Relaxed structures: Ca0.5Pb0.5SnO3/CaSnO3 on TbScO3(001)

Each layer is strained to the substrate's lattice, and an alloy is one ordered cell. In a superlattice, the layers' middles were held while the interfaces relaxed.

Bulk Ca0.5Pb0.5SnO3, strained in its (001) plane, started from a⁻a⁻c⁺ tilts (Ca0.5Pb0.5SnO3), relaxed in r2SCAN:
{"group": "P2_1/m", "cell": {"a": 5.583, "b": 8.154, "c": 5.583, "beta": 90.0}, "sites": [["Ca", "2e", 0.4917, 0.25, 0.0388], ["O", "2e", 0.0889, 0.75, 0.9984], ["O", "2e", 0.4322, 0.75, 0.5364], ["O", "4f", 0.2094, 0.0396, 0.2896], ["O", "4f", 0.3034, 0.0452, 0.8019], ["Pb", "2e", 0.0056, 0.25, 0.524], ["Sn", "2a", 0, 0, 0], ["Sn", "2d", 0.5, 0, 0.5]]}

Bulk Ca0.5Pb0.5SnO3, strained in its (001) plane, started from a⁻a⁻c⁻ tilts (Ca0.5Pb0.5SnO3), relaxed in r2SCAN:
{"group": "P2/c", "cell": {"a": 5.583, "b": 5.583, "c": 8.216, "beta": 90.44}, "sites": [["Ca", "2e", 0, 0.491, 0.75], ["O", "2e", 0, 0.0676, 0.75], ["O", "2f", 0.5, 0.4495, 0.75], ["O", "4g", 0.1897, 0.3104, 0.0283], ["O", "4g", 0.2991, 0.2004, 0.4767], ["Pb", "2f", 0.5, 0.0078, 0.75], ["Sn", "2a", 0, 0, 0], ["Sn", "2b", 0.5, 0.5, 0]]}

A superlattice of the two layers (18 Ca, 72 O, 6 Pb and 24 Sn atoms), relaxed in r2SCAN:
120
Lattice="5.583 0 0 0 5.583 0 0 0 48.1385" pbc="T T T"
Sn 5.567 0.017 0.01
O 4.434 3.931 0.326
O 3.837 1.062 0.396
Pb 5.549 2.677 2.023
O 2.405 2.986 2.037
O 0.508 5.571 2.035
Ca 2.841 5.348 2.079
O 3.892 1.104 3.722
O 4.409 3.972 3.739
Sn 0.002 0.002 4.077
Sn 2.792 2.786 4.077
O 1.182 1.603 4.422
O 1.694 4.473 4.436
O 5.087 0.003 6.116
Ca 2.744 0.217 6.113
O 3.174 2.595 6.117
Pb 0.033 2.925 6.118
O 1.169 1.617 7.831
O 1.694 4.477 7.786
Sn 0 0 8.154
Sn 2.792 2.792 8.154
O 3.889 1.106 8.523
O 4.414 3.966 8.478
Pb 5.552 2.657 10.193
O 2.413 2.995 10.193
Ca 2.838 5.366 10.193
O 0.497 5.574 10.193
O 3.889 1.106 11.863
O 4.414 3.966 11.908
Sn 0 0 12.232
Sn 2.792 2.792 12.232
O 1.169 1.617 12.555
O 1.694 4.477 12.6
O 5.086 0.009 14.27
Ca 2.745 0.217 14.27
O 3.17 2.588 14.27
Pb 0.031 2.926 14.27
O 1.694 4.476 15.934
O 1.171 1.615 15.975
Sn 0.001 0.001 16.302
Sn 2.791 2.791 16.302
O 4.414 3.967 16.626
O 3.891 1.107 16.67
Pb 5.548 2.66 18.332
O 2.406 2.99 18.332
Ca 2.84 5.366 18.335
O 0.501 5.58 18.333
O 3.89 1.112 20.005
O 4.398 3.983 20.017
Sn 2.791 2.797 20.365
Sn 5.58 5.581 20.365
O 1.178 1.606 20.707
O 1.688 4.475 20.724
O 5.07 0.006 22.399
Ca 2.741 0.239 22.357
O 3.183 2.596 22.398
Pb 0.034 2.914 22.412
O 1.744 4.518 24.032
O 1.152 1.648 24.099
Sn 2.799 2.803 24.433
Sn 0.015 5.567 24.417
O 3.948 1.158 24.832
O 4.467 3.932 24.845
O 0.562 0.186 26.402
Ca 5.529 2.511 26.406
O 2.23 3.01 26.4
Ca 2.853 5.336 26.378
O 3.902 1.122 27.942
O 4.476 3.908 27.949
Sn 2.795 2.797 28.372
Sn 5.582 5.58 28.371
O 1.11 1.674 28.782
O 1.679 4.461 28.803
Ca 2.728 0.272 30.343
O 3.365 2.583 30.343
Ca 0.065 3.062 30.34
O 5.008 5.378 30.343
O 1.112 1.67 31.889
O 1.679 4.462 31.889
Sn 0 0 32.314
Sn 2.792 2.792 32.314
O 3.904 1.121 32.74
O 4.471 3.913 32.74
O 0.571 0.205 34.292
Ca 5.52 2.521 34.292
O 2.221 2.997 34.292
Ca 2.854 5.313 34.292
O 3.904 1.121 35.845
O 4.471 3.913 35.845
Sn 0 0 36.27
Sn 2.792 2.792 36.27
O 1.112 1.67 36.696
O 1.679 4.462 36.696
Ca 2.729 0.27 38.248
O 3.362 2.586 38.248
Ca 0.063 3.062 38.248
O 5.012 5.378 38.248
O 1.111 1.671 39.801
O 1.679 4.462 39.8
Sn 0 0 40.227
Sn 2.791 2.792 40.227
O 3.902 1.12 40.65
O 4.47 3.913 40.655
O 0.571 0.205 42.204
Ca 5.518 2.522 42.208
O 2.221 2.999 42.204
Ca 2.855 5.312 42.205
O 3.905 1.122 43.75
O 4.474 3.909 43.772
Sn 0.002 0.004 44.183
Sn 2.788 2.786 44.182
O 1.107 1.676 44.606
O 1.682 4.462 44.612
Ca 2.73 0.247 46.184
O 3.35 2.574 46.161
Ca 0.054 3.072 46.155
O 5.024 5.397 46.159
O 1.115 1.65 47.721
O 1.635 4.425 47.733
Sn 2.785 2.78 48.134
